Relaxed structures from a DFT study of these cases:
- Si vacancy in Ta2Si (I4/mcm)
- Ta vacancy in Ta2Si (I4/mcm)
- interstitial Si in Ta2Si (I4/mcm)
- interstitial Ta in Ta2Si (I4/mcm)
- Ta on Si's site in Ta2Si (I4/mcm)
- Si on Ta's site in Ta2Si (I4/mcm)

They can include metastable forms and reference structures, such as a clean host or a free molecule. Learned potentials proposed many of the starting structures, and made any amorphous part.

A periodic cell (Si64Ta129), relaxed in r2SCAN:
193
Lattice="-12.3327 0 -10.1034 0 -12.3327 10.1034 -12.3327 0 10.1034" pbc="T T T"
Si -12.191 0 -8.841
Ta -13.333 -2.055 -7.544
Ta -10.433 -1.184 -7.104
Ta -13.364 -4.115 -5.044
Ta -14.441 -1.015 -5.008
Ta -8.216 -1.034 -4.963
Ta -11.384 -2.134 -4.893
Si -12.356 -6.166 -3.789
Si -15.416 -3.106 -3.789
Si -9.233 -3.108 -3.732
Si -6.142 -0.016 -3.732
Ta -16.391 -1.015 -2.57
Ta -14.414 -5.164 -2.512
Ta -8.229 -5.17 -2.5
Ta -11.329 -4.101 -2.497
Ta -13.351 -2.079 -2.497
Ta -7.157 -2.093 -2.467
Ta -10.26 -1.011 -2.472
Ta -4.079 -1.021 -2.5
Si -12.333 -6.175 -1.259
Si -15.425 -3.083 -1.259
Si -9.249 -3.095 -1.236
Si -12.344 0.001 -1.236
Si -6.155 -0.001 -1.236
Ta -20.398 -1.184 -0.474
Ta -13.333 -10.277 -0.034
Ta -11.305 -8.249 -0.034
Ta -14.409 -7.173 0.001
Ta -8.245 -7.208 0.032
Ta -16.422 -5.16 0.001
Ta -10.249 -5.183 0.001
Ta -19.527 -4.084 -0.034
Ta -13.353 -4.104 0.006
Ta -7.166 -4.105 0.017
Ta -17.499 -2.055 -0.034
Ta -11.335 -2.085 0.013
Ta -5.145 -2.083 0.017
Ta -14.432 -0.999 0.001
Ta -8.238 -1.011 0.02
Ta -2.041 -1.005 0.032
Si -9.249 -9.392 1.263
Si -15.393 -9.249 1.257
Si -12.333 -6.189 1.257
Si -6.166 -6.189 1.269
Si -18.499 -6.144 1.257
Si -15.438 -3.083 1.257
Si -9.249 -3.1 1.263
Si -3.061 -3.083 1.269
Si -21.582 -2.941 1.263
Ta -21.582 0 1.263
Si -18.641 0 1.263
Si -12.349 0 1.263
Si -6.15 0 1.263
Ta -14.374 -11.328 2.493
Ta -13.318 -8.264 2.526
Ta -16.421 -7.172 2.52
Ta -10.254 -7.208 2.493
Ta -4.09 -7.173 2.524
Ta -14.411 -5.161 2.52
Ta -8.25 -5.183 2.525
Ta -2.077 -5.16 2.524
Ta -20.577 -5.125 2.493
Ta -17.514 -4.068 2.526
Ta -11.333 -4.105 2.509
Ta -5.146 -4.104 2.52
Ta -13.354 -2.083 2.509
Ta -7.164 -2.085 2.513
Ta -16.458 -1.005 2.493
Ta -10.261 -1.011 2.506
Ta -4.067 -0.999 2.525
Ta -11.297 -10.286 2.552
Ta -7.194 -8.249 2.559
Ta -23.638 -4.084 2.559
Ta -19.535 -2.047 2.552
Ta -8.066 -11.149 3
Si -15.403 -9.249 3.775
Si -18.499 -6.153 3.775
Si -12.333 -6.18 3.775
Si -6.166 -6.175 3.785
Si -15.429 -3.083 3.775
Si -9.25 -3.095 3.762
Si -3.074 -3.083 3.785
Si -12.344 -0.001 3.762
Si -6.155 0.001 3.762
Si -12.413 -12.296 3.883
Si -9.286 -9.169 3.883
Si -21.545 -3.164 3.883
Si -18.419 -0.037 3.883
Ta -16.412 -11.312 5.026
Ta -19.489 -10.24 4.993
Ta -17.48 -8.23 5.041
Ta -20.562 -7.162 5.026
Ta -14.41 -7.172 5.045
Ta -2.081 -7.169 5.038
Ta -16.422 -5.16 5.045
Ta -10.27 -5.17 5.026
Ta -4.085 -5.164 5.038
Ta -13.352 -4.103 5.041
Ta -7.17 -4.101 5.022
Ta -11.342 -2.093 4.993
Ta -5.148 -2.079 5.022
Ta -14.42 -1.021 5.026
Ta -8.239 -1.011 4.998
Ta -10.283 -11.299 5.14
Ta -13.35 -10.235 5.085
Ta -11.348 -8.232 5.085
Ta -5.135 -8.218 5.06
Ta -8.235 -7.141 5.096
Ta -22.597 -5.192 5.096
Ta -19.484 -4.101 5.085
Ta -17.481 -2.098 5.085
Ta -7.115 -10.198 5.211
Si -18.475 -12.317 6.258
Si -21.566 -9.225 6.258
Si -15.416 -9.24 6.315
Si -3.083 -9.226 6.315
Si -18.489 -6.166 6.315
Si -12.342 -6.166 6.315
Si -6.143 -6.166 6.315
Si -15.416 -3.093 6.315
Si -9.266 -3.108 6.258
Si -12.357 -0.016 6.258
Si -12.357 -12.317 6.371
Si -9.266 -9.225 6.371
Ta -7.115 -2.134 7.419
Ta -20.549 -11.299 7.489
Ta -17.481 -10.235 7.544
Ta -19.484 -8.232 7.544
Ta -22.597 -7.141 7.534
Ta -8.235 -5.192 7.534
Ta -11.348 -4.101 7.544
Ta -13.35 -2.098 7.544
Ta -10.283 -1.034 7.489
Ta -14.42 -11.312 7.603
Ta -8.239 -11.322 7.631
Ta -5.148 -10.253 7.607
Ta -11.342 -10.24 7.637
Ta -13.352 -8.23 7.589
Ta -7.17 -8.231 7.607
Ta -1.032 -8.218 7.569
Ta -16.422 -7.172 7.584
Ta -10.27 -7.162 7.603
Ta -4.085 -7.169 7.591
Ta -14.41 -5.16 7.584
Ta -17.48 -4.103 7.589
Ta -5.135 -4.115 7.569
Si -18.419 -12.296 8.746
Si -21.545 -9.169 8.746
Si -9.286 -3.164 8.746
Si -12.413 -0.037 8.746
Si -3.074 -9.249 8.844
Si -6.166 -6.157 8.844
Si -15.429 -9.249 8.855
Si -9.25 -9.238 8.868
Si -18.499 -6.18 8.855
Si -12.333 -6.153 8.855
Si -15.403 -3.083 8.855
Ta -22.766 -11.149 9.63
Ta -16.458 -11.328 10.136
Ta -10.261 -11.322 10.124
Ta -4.067 -11.333 10.105
Ta -19.535 -10.286 10.077
Ta -13.354 -10.249 10.121
Ta -7.164 -10.247 10.116
Ta -17.514 -8.264 10.103
Ta -11.333 -8.228 10.121
Ta -5.146 -8.229 10.109
Ta -14.411 -7.172 10.11
Ta -8.25 -7.15 10.105
Ta -16.421 -5.161 10.11
Ta -10.254 -5.125 10.136
Ta -13.318 -4.068 10.103
Ta -11.297 -2.047 10.077
Si -15.438 -9.249 11.373
Si -9.249 -9.233 11.366
Si -12.333 -6.144 11.373
Ta -14.432 -11.333 12.628
Ta -8.238 -11.322 12.609
Ta -11.335 -10.247 12.617
Ta -5.145 -10.249 12.612
Ta -13.353 -8.229 12.623
Ta -7.166 -8.228 12.612
Ta -10.249 -7.15 12.628
Ta -17.499 -10.277 12.663
Si -15.425 -9.249 13.888
Si -9.249 -9.238 13.865
Si -12.333 -6.157 13.888
Ta -10.26 -11.322 15.102
Ta -13.351 -10.253 15.126
Ta -11.329 -8.231 15.126
Ta -16.391 -11.318 15.199
Ta -11.384 -10.198 17.522
Ta -14.441 -11.318 17.637

A periodic cell (Si64Ta129), relaxed in r2SCAN:
193
Lattice="-12.3327 0 -10.1034 0 -12.3327 10.1034 -12.3327 0 10.1034" pbc="T T T"
Ta -13.351 -2.069 -7.565
Ta -10.266 -1.003 -7.578
Si -12.341 -0.002 -6.311
Ta -13.337 -4.092 -5.054
Ta -11.327 -2.083 -5.054
Ta -8.24 -1.016 -5.06
Ta -14.41 -1.004 -5.043
Si -12.33 -6.165 -3.792
Si -15.412 -3.084 -3.789
Si -9.252 -3.086 -3.793
Si -18.507 -0.006 -3.778
Si -12.33 -0.009 -3.788
Si -6.168 0 -3.798
Ta -13.343 -8.233 -2.525
Ta -10.258 -7.17 -2.524
Ta -14.398 -5.157 -2.526
Ta -8.246 -5.16 -2.528
Ta -11.326 -4.092 -2.527
Ta -19.49 -2.095 -2.483
Ta -13.339 -2.079 -2.525
Ta -7.178 -2.078 -2.529
Ta -16.414 -1.002 -2.52
Ta -10.257 -1.017 -2.528
Ta -4.12 -0.995 -2.525
Si -12.332 -6.165 -1.261
Si -15.415 -3.082 -1.264
Si -9.251 -3.087 -1.263
Si -12.331 -0.007 -1.264
Si -6.167 -0.002 -1.255
Ta -13.349 -10.223 0.022
Ta -11.322 -8.239 0.001
Ta -14.405 -7.182 0.011
Ta -8.245 -7.174 -0.004
Ta -16.377 -5.155 0.025
Ta -10.257 -5.163 -0.002
Ta -19.476 -4.084 0.023
Ta -13.343 -4.09 -0.002
Ta -7.174 -4.093 -0.003
Ta -17.485 -2.072 0.003
Ta -11.329 -2.082 -0.004
Ta -5.178 -2.072 0.008
Ta -20.587 -0.99 0.021
Ta -14.414 -1 -0.011
Ta -8.24 -1.014 0.004
Ta -2.129 -0.964 0.055
Si -12.354 -12.307 1.28
Si -15.414 -9.249 1.285
Si -9.248 -9.241 1.266
Si -18.476 -6.174 1.275
Si -12.342 -6.171 1.263
Si -6.165 -6.177 1.256
Si -21.586 -3.082 1.261
Si -15.416 -3.068 1.262
Si -9.253 -3.088 1.26
Si -3.103 -3.072 1.271
Si -6.165 -0.001 1.276
Ta -14.418 -11.317 2.546
Ta -17.485 -10.26 2.546
Ta -11.327 -10.252 2.53
Ta -7.167 -8.255 2.52
Ta -19.5 -8.25 2.53
Ta -13.342 -8.245 2.535
Ta -16.414 -7.176 2.543
Ta -10.273 -7.176 2.531
Ta -20.571 -5.164 2.522
Ta -8.239 -5.178 2.504
Ta -14.425 -5.143 2.526
Ta -2.082 -5.148 2.522
Ta -17.49 -4.09 2.53
Ta -11.353 -4.085 2.494
Ta -5.159 -4.096 2.517
Ta -19.506 -2.079 2.521
Ta -13.352 -2.058 2.508
Ta -7.169 -2.084 2.514
Ta -16.429 -0.995 2.513
Ta -10.263 -0.99 2.501
Ta -4.092 -1.001 2.539
Si -9.249 -9.257 3.787
Si -15.412 -9.247 3.808
Si -18.502 -6.17 3.79
Si -12.37 -6.168 3.775
Si -6.15 -6.182 3.77
Si -21.583 -3.087 3.782
Si -15.432 -3.064 3.782
Si -9.262 -3.085 3.767
Si -3.086 -3.074 3.791
Si -18.503 0 3.773
Si -6.168 -0.004 3.793
Ta -10.259 -5.256 4.949
Ta -10.259 -11.358 5.032
Ta -7.155 -10.27 5.03
Ta -11.351 -8.272 5.04
Ta -5.141 -8.272 5.026
Ta -2.065 -7.18 5.041
Ta -16.434 -5.155 5.042
Ta -4.044 -5.161 5.023
Ta -19.51 -4.093 5.049
Ta -13.374 -4.083 5.033
Ta -7.11 -4.09 5.013
Ta -17.517 -2.07 5.037
Ta -11.393 -2.022 4.995
Ta -14.459 -0.955 5
Ta -8.248 -0.984 5.035
Ta -16.425 -11.324 5.065
Ta -13.338 -10.268 5.061
Ta -19.499 -10.248 5.054
Ta -17.489 -8.242 5.059
Ta -20.577 -7.169 5.052
Ta -14.412 -7.168 5.069
Ta -8.192 -7.212 5.053
Ta -22.589 -5.16 5.052
Ta -5.149 -2.066 5.061
Si -9.209 -9.333 6.276
Si -21.58 -9.243 6.313
Si -15.409 -9.245 6.323
Si -3.081 -9.247 6.305
Si -18.503 -6.166 6.313
Si -6.067 -6.219 6.263
Si -12.32 -6.13 6.327
Si -15.461 -3.07 6.289
Ta -9.341 -3.141 6.323
Si -10.235 -5.131 7.531
Ta -8.227 -11.367 7.579
Ta -20.579 -11.315 7.578
Ta -14.404 -11.326 7.578
Ta -2.094 -11.294 7.576
Ta -17.493 -10.252 7.578
Ta -11.307 -10.283 7.577
Ta -5.151 -10.262 7.578
Ta -23.661 -10.216 7.583
Ta -7.148 -8.278 7.583
Ta -19.506 -8.239 7.577
Ta -13.311 -8.227 7.573
Ta -10.245 -7.46 7.575
Ta -16.43 -7.162 7.577
Ta -4.04 -7.19 7.579
Ta -14.446 -5.185 7.572
Ta -7.916 -5.2 7.612
Ta -17.511 -4.092 7.578
Ta -5.137 -4.127 7.577
Ta -13.58 -1.804 7.571
Ta -10.264 -0.939 7.641
Ta -11.875 -3.588 7.653
Si -18.506 -12.328 8.846
Si -21.581 -9.247 8.842
Si -15.407 -9.242 8.83
Si -18.504 -6.167 8.84
Si -12.328 -6.133 8.829
Si -9.203 -9.328 8.88
Si -3.081 -9.249 8.85
Si -6.064 -6.224 8.904
Si -15.455 -3.077 8.861
Si -9.285 -3.083 8.869
Ta -10.258 -11.352 10.117
Ta -22.598 -11.307 10.124
Ta -16.424 -11.316 10.092
Ta -4.103 -11.31 10.116
Ta -13.334 -10.255 10.091
Ta -7.153 -10.269 10.122
Ta -19.506 -10.247 10.103
Ta -11.332 -8.253 10.106
Ta -5.139 -8.27 10.133
Ta -17.488 -8.244 10.095
Ta -14.406 -7.166 10.092
Ta -8.208 -7.201 10.122
Ta -16.432 -5.16 10.108
Ta -10.263 -5.175 10.125
Ta -13.375 -4.091 10.134
Ta -11.356 -2.046 10.153
Si -15.409 -9.241 11.348
Si -18.501 -12.328 11.359
Si -12.343 -12.324 11.358
Si -9.245 -9.259 11.368
Si -12.34 -6.167 11.364
Ta -20.578 -11.325 12.622
Ta -14.417 -11.311 12.607
Ta -8.24 -11.323 12.631
Ta -17.484 -10.257 12.609
Ta -11.322 -10.241 12.624
Ta -13.337 -8.239 12.616
Ta -16.414 -7.176 12.614
Ta -10.257 -7.178 12.624
Ta -11.33 -4.086 12.629
Si -12.349 -12.295 13.868
Si -15.411 -9.246 13.873
Si -9.244 -9.246 13.892
Si -12.331 -6.164 13.884
Ta -16.439 -11.307 15.142
Ta -10.265 -11.312 15.145
Ta -13.346 -10.22 15.138
Ta -11.32 -8.235 15.15
Si -12.339 -12.267 16.395
Si -12.358 -12.269 18.988

A periodic cell (Si65Ta128), relaxed in r2SCAN:
193
Lattice="-12.3327 0 -10.1034 0 -12.3327 10.1034 -12.3327 0 10.1034" pbc="T T T"
Si -12.326 -0.033 -8.856
Ta -10.263 -1.014 -7.57
Si -12.336 0 -6.321
Ta -11.327 -2.078 -5.058
Ta -14.41 -1.017 -5.06
Ta -8.237 -1.004 -5.063
Ta -13.345 -4.095 -5.045
Si -12.339 -6.162 -3.788
Si -15.412 -3.089 -3.788
Si -9.249 -3.078 -3.799
Si -12.327 0.001 -3.799
Ta -13.333 -8.235 -2.519
Ta -10.257 -7.138 -2.547
Ta -14.409 -5.159 -2.518
Ta -17.484 -4.084 -2.519
Ta -11.321 -4.084 -2.531
Ta -19.487 -2.08 -2.532
Ta -13.333 -2.072 -2.531
Ta -7.178 -2.07 -2.53
Ta -16.388 -1.008 -2.547
Ta -10.255 -1.005 -2.529
Ta -4.1 -1.004 -2.536
Si -12.329 -6.156 -1.264
Si -15.405 -3.079 -1.264
Si -9.249 -3.078 -1.267
Si -12.327 0 -1.267
Ta -13.309 -10.264 0
Ta -11.302 -8.215 0
Ta -14.402 -7.171 0
Ta -8.225 -7.128 0
Ta -16.42 -5.153 0
Ta -10.256 -5.146 0
Ta -19.514 -4.06 0
Ta -13.334 -4.084 0
Ta -7.177 -4.088 0
Ta -17.465 -2.053 0
Ta -11.321 -2.072 0
Ta -5.183 -2.069 0
Si -22.584 -1.001 0
Ta -20.271 -0.997 0
Ta -14.396 -1.006 0
Ta -8.243 -1.005 0
Ta -2.093 -1.002 0
Si -21.616 -3.076 1.247
Si -15.406 -9.254 1.255
Si -9.198 -9.16 1.306
Si -18.503 -6.157 1.255
Si -12.329 -6.156 1.264
Si -6.166 -6.162 1.273
Si -15.405 -3.079 1.264
Si -9.249 -3.078 1.267
Si -3.133 -3.089 1.288
Si -12.327 0 1.267
Ta -14.402 -11.332 2.512
Ta -8.216 -11.3 2.531
Ta -11.329 -10.238 2.532
Ta -13.333 -8.235 2.519
Ta -7.15 -8.226 2.549
Ta -16.424 -7.175 2.512
Ta -4.103 -7.186 2.539
Ta -10.257 -7.138 2.547
Ta -20.582 -5.153 2.512
Ta -14.409 -5.159 2.518
Ta -8.236 -5.147 2.537
Ta -17.484 -4.084 2.519
Ta -11.321 -4.084 2.531
Ta -5.184 -4.093 2.542
Ta -19.487 -2.08 2.532
Ta -13.333 -2.072 2.531
Ta -7.178 -2.07 2.53
Ta -1.032 -2.086 2.543
Ta -16.388 -1.008 2.547
Ta -10.255 -1.005 2.529
Ta -4.1 -1.004 2.536
Ta -2.116 -5.199 2.572
Si -15.409 -9.254 3.773
Si -9.243 -9.234 3.793
Si -18.503 -6.159 3.773
Si -12.339 -6.162 3.788
Si -6.167 -6.161 3.807
Si -21.582 -3.086 3.783
Si -15.412 -3.089 3.788
Si -9.249 -3.078 3.799
Si -3.101 -3.095 3.797
Si -12.327 0.001 3.799
Ta -16.416 -11.324 5.04
Ta -10.253 -11.32 5.04
Ta -13.334 -10.257 5.041
Ta -17.486 -8.237 5.031
Ta -20.574 -7.166 5.04
Ta -14.412 -7.179 5.036
Ta -22.599 -5.16 5.043
Ta -16.428 -5.163 5.036
Ta -19.507 -4.084 5.041
Ta -13.345 -4.095 5.045
Ta -19.5 -10.251 5.052
Ta -7.168 -10.251 5.052
Ta -11.322 -8.242 5.052
Ta -5.154 -8.237 5.073
Ta -8.241 -7.166 5.064
Ta -2.08 -7.179 5.068
Ta -10.266 -5.16 5.06
Ta -4.096 -5.163 5.068
Ta -7.174 -4.084 5.062
Ta -17.492 -2.073 5.052
Ta -11.327 -2.078 5.058
Ta -5.159 -2.073 5.052
Ta -14.41 -1.017 5.06
Ta -8.237 -1.004 5.063
Si -18.484 -12.326 6.311
Si -6.17 -12.327 6.314
Si -15.411 -9.251 6.296
Si -9.243 -9.254 6.314
Si -3.076 -9.254 6.33
Si -21.575 -9.234 6.311
Si -18.5 -6.161 6.296
Si -12.344 -6.184 6.307
Si -6.171 -6.159 6.33
Si -15.433 -3.095 6.307
Si -9.249 -3.086 6.321
Si -12.336 0 6.321
Ta -14.449 -5.199 7.532
Ta -20.549 -11.3 7.573
Ta -14.397 -11.32 7.567
Ta -8.244 -11.327 7.578
Ta -2.07 -11.332 7.592
Ta -11.319 -10.261 7.573
Ta -5.156 -10.255 7.584
Ta -23.662 -10.238 7.572
Ta -17.475 -10.233 7.554
Ta -13.342 -8.267 7.562
Ta -19.483 -8.226 7.554
Ta -7.172 -8.239 7.584
Ta -16.436 -7.186 7.564
Ta -10.253 -7.184 7.567
Ta -4.092 -7.175 7.591
Ta -8.249 -5.153 7.592
Ta -20.569 -5.147 7.567
Ta -17.516 -4.093 7.562
Ta -11.336 -4.115 7.56
Ta -13.365 -2.086 7.56
Ta -10.263 -1.014 7.57
Si -18.41 -12.281 8.797
Si -6.17 -12.329 8.838
Si -9.246 -9.253 8.838
Si -3.074 -9.254 8.849
Si -21.531 -9.16 8.797
Si -15.412 -9.249 8.83
Si -18.499 -6.162 8.83
Si -12.338 -6.217 8.815
Si -6.171 -6.157 8.849
Si -15.466 -3.089 8.815
Si -9.283 -3.076 8.856
Si -12.326 -0.033 8.856
Ta -16.378 -11.308 10.103
Ta -10.255 -11.326 10.103
Ta -4.092 -11.34 10.103
Ta -22.579 -11.022 10.103
Ta -13.337 -10.26 10.103
Ta -7.173 -10.256 10.103
Ta -19.479 -10.23 10.103
Ta -11.319 -8.266 10.103
Ta -17.483 -8.234 10.103
Ta -5.157 -8.241 10.103
Ta -14.419 -7.2 10.103
Ta -8.257 -7.175 10.103
Ta -16.45 -5.17 10.103
Ta -10.251 -5.176 10.103
Ta -13.58 -4.331 10.103
Ta -11.838 -2.588 10.103
Si -18.41 -12.281 11.409
Si -6.17 -12.329 11.369
Si -9.246 -9.253 11.369
Si -15.412 -9.249 11.376
Si -12.338 -6.217 11.392
Ta -14.397 -11.32 12.64
Ta -8.244 -11.327 12.628
Ta -11.319 -10.261 12.634
Ta -5.156 -10.255 12.623
Ta -13.342 -8.267 12.645
Ta -7.172 -8.239 12.623
Ta -10.253 -7.184 12.64
Ta -11.336 -4.115 12.647
Ta -17.475 -10.233 12.653
Si -18.484 -12.326 13.896
Si -6.17 -12.327 13.893
Si -15.411 -9.251 13.911
Si -9.243 -9.254 13.893
Si -12.344 -6.184 13.9
Ta -16.416 -11.324 15.167
Ta -10.253 -11.32 15.167
Ta -13.334 -10.257 15.166
Ta -11.322 -8.242 15.155

A periodic cell (Si64Ta127), relaxed in r2SCAN:
191
Lattice="-12.3327 0 -10.1034 0 -12.3327 10.1034 -12.3327 0 10.1034" pbc="T T T"
Ta -10.248 -1.007 -7.568
Si -12.334 -0.002 -6.325
Ta -13.339 -4.092 -5.05
Ta -11.325 -2.077 -5.056
Ta -14.413 -1.007 -5.052
Ta -8.245 -1.005 -5.047
Si -12.322 -6.169 -3.781
Si -15.416 -3.081 -3.785
Si -9.25 -3.084 -3.79
Si -18.501 -0.003 -3.786
Si -6.165 0.001 -3.79
Ta -14.406 -5.161 -2.525
Ta -8.245 -5.16 -2.529
Ta -11.324 -4.091 -2.522
Ta -19.518 -2.065 -2.499
Ta -13.34 -2.075 -2.526
Ta -7.174 -2.075 -2.525
Ta -16.431 -1.003 -2.517
Ta -10.258 -1.008 -2.53
Ta -4.09 -1.005 -2.529
Si -12.327 -6.175 -1.263
Si -15.418 -3.083 -1.261
Si -9.25 -3.082 -1.263
Si -12.334 0 -1.264
Si -6.167 0.001 -1.263
Ta -13.346 -10.257 0
Ta -11.325 -8.236 0
Ta -14.408 -7.175 0
Ta -8.265 -7.209 0
Ta -16.425 -5.158 0
Ta -10.247 -5.162 0
Ta -19.51 -4.083 0
Ta -13.34 -4.098 0
Ta -7.178 -4.086 0
Ta -17.499 -2.072 0
Ta -11.328 -2.075 0
Ta -5.163 -2.072 0
Ta -14.408 -1.006 0
Ta -8.245 -1.004 0
Ta -2.041 -0.985 0
Ta -20.698 -0.884 0
Si -12.243 -12.323 1.228
Si -9.26 -9.339 1.228
Si -15.407 -9.255 1.263
Si -18.499 -6.164 1.261
Si -12.327 -6.175 1.263
Si -6.177 -6.165 1.258
Si -21.589 -3.061 1.256
Si -15.418 -3.083 1.261
Si -9.25 -3.082 1.263
Si -3.085 -3.072 1.258
Si -12.334 0 1.264
Si -6.167 0.001 1.263
Ta -14.397 -11.35 2.508
Ta -8.243 -11.334 2.536
Ta -11.306 -10.276 2.495
Ta -13.321 -8.261 2.536
Ta -7.183 -8.23 2.525
Ta -16.421 -7.176 2.525
Ta -10.232 -7.185 2.508
Ta -4.091 -7.172 2.525
Ta -20.579 -5.151 2.517
Ta -14.406 -5.161 2.525
Ta -8.245 -5.16 2.529
Ta -2.078 -5.158 2.525
Ta -17.494 -4.088 2.529
Ta -11.324 -4.091 2.522
Ta -5.159 -4.091 2.528
Ta -19.518 -2.065 2.499
Ta -13.34 -2.075 2.526
Ta -7.174 -2.075 2.525
Ta -1.019 -2.066 2.525
Ta -16.431 -1.003 2.517
Ta -10.258 -1.008 2.53
Ta -4.09 -1.005 2.529
Si -15.413 -9.26 3.781
Si -9.247 -9.249 3.779
Si -18.502 -6.166 3.785
Si -12.322 -6.169 3.781
Si -6.164 -6.164 3.79
Si -21.579 -3.081 3.786
Si -15.416 -3.081 3.785
Si -9.25 -3.084 3.79
Si -3.085 -3.085 3.79
Si -18.501 -0.003 3.786
Si -6.165 0.001 3.79
Ta -10.265 -11.317 5.043
Ta -13.337 -10.259 5.039
Ta -7.173 -10.257 5.048
Ta -11.323 -8.245 5.039
Ta -14.406 -7.177 5.043
Ta -16.423 -5.159 5.045
Ta -19.506 -4.09 5.046
Ta -17.492 -2.076 5.046
Ta -8.245 -1.005 5.047
Ta -16.423 -11.326 5.053
Ta -19.505 -10.257 5.056
Ta -17.491 -8.243 5.05
Ta -5.158 -8.243 5.053
Ta -20.575 -7.169 5.052
Ta -8.243 -7.169 5.051
Ta -2.073 -7.177 5.061
Ta -22.589 -5.16 5.051
Ta -10.256 -5.16 5.053
Ta -4.09 -5.159 5.058
Ta -13.339 -4.092 5.05
Ta -7.174 -4.09 5.058
Ta -11.325 -2.077 5.056
Ta -5.16 -2.076 5.058
Ta -14.413 -1.007 5.052
Si -12.334 -12.331 6.31
Si -3.08 -9.26 6.322
Si -21.58 -9.249 6.325
Si -15.414 -9.248 6.311
Si -9.251 -9.248 6.31
Si -18.497 -6.164 6.313
Si -12.334 -6.169 6.311
Si -6.169 -6.166 6.318
Si -15.418 -3.085 6.313
Si -9.246 -3.081 6.317
Si -12.334 -0.002 6.325
Ta -20.576 -11.334 7.568
Ta -14.409 -11.326 7.573
Ta -8.242 -11.324 7.573
Ta -23.639 -10.276 7.608
Ta -17.496 -10.251 7.576
Ta -11.325 -10.257 7.582
Ta -5.158 -10.258 7.582
Ta -0.988 -8.261 7.567
Ta -19.516 -8.23 7.579
Ta -13.337 -8.245 7.572
Ta -7.175 -8.242 7.578
Ta -22.565 -7.185 7.595
Ta -16.424 -7.172 7.579
Ta -10.256 -7.173 7.573
Ta -4.088 -7.176 7.579
Ta -14.411 -5.158 7.579
Ta -8.246 -5.151 7.587
Ta -17.491 -4.091 7.575
Ta -11.331 -4.086 7.576
Ta -5.162 -4.088 7.574
Ta -13.352 -2.066 7.579
Ta -10.248 -1.007 7.568
Si -18.521 -12.325 8.847
Si -15.415 -9.252 8.84
Si -3.074 -9.255 8.84
Si -9.249 -9.249 8.839
Si -18.51 -6.165 8.845
Si -12.331 -6.167 8.84
Si -6.166 -6.164 8.842
Si -15.417 -3.072 8.845
Si -9.257 -3.061 8.847
Si -21.592 -9.339 8.875
Ta -16.429 -11.332 10.103
Ta -10.259 -11.323 10.103
Ta -4.087 -11.335 10.103
Ta -13.34 -10.258 10.103
Ta -7.174 -10.255 10.103
Ta -19.443 -10.226 10.103
Ta -17.485 -8.235 10.103
Ta -11.324 -8.242 10.103
Ta -5.152 -8.242 10.103
Ta -14.404 -7.178 10.103
Ta -8.243 -7.174 10.103
Ta -16.426 -5.156 10.103
Ta -10.251 -5.154 10.103
Ta -13.348 -4.097 10.103
Ta -11.356 -2.139 10.103
Si -18.521 -12.325 11.36
Si -15.415 -9.252 11.367
Si -9.249 -9.249 11.368
Si -12.331 -6.167 11.367
Ta -14.409 -11.326 12.634
Ta -8.242 -11.324 12.634
Ta -17.496 -10.251 12.631
Ta -11.325 -10.257 12.625
Ta -5.158 -10.258 12.625
Ta -13.337 -8.245 12.634
Ta -7.175 -8.242 12.629
Ta -10.256 -7.173 12.634
Ta -11.331 -4.086 12.631
Si -12.334 -12.331 13.897
Si -15.414 -9.248 13.896
Si -9.251 -9.248 13.897
Si -12.334 -6.169 13.896
Ta -16.423 -11.326 15.154
Ta -10.265 -11.317 15.163
Ta -13.337 -10.259 15.168
Ta -11.323 -8.245 15.168
Ta -14.397 -11.35 17.699
Si -12.243 -12.323 18.979
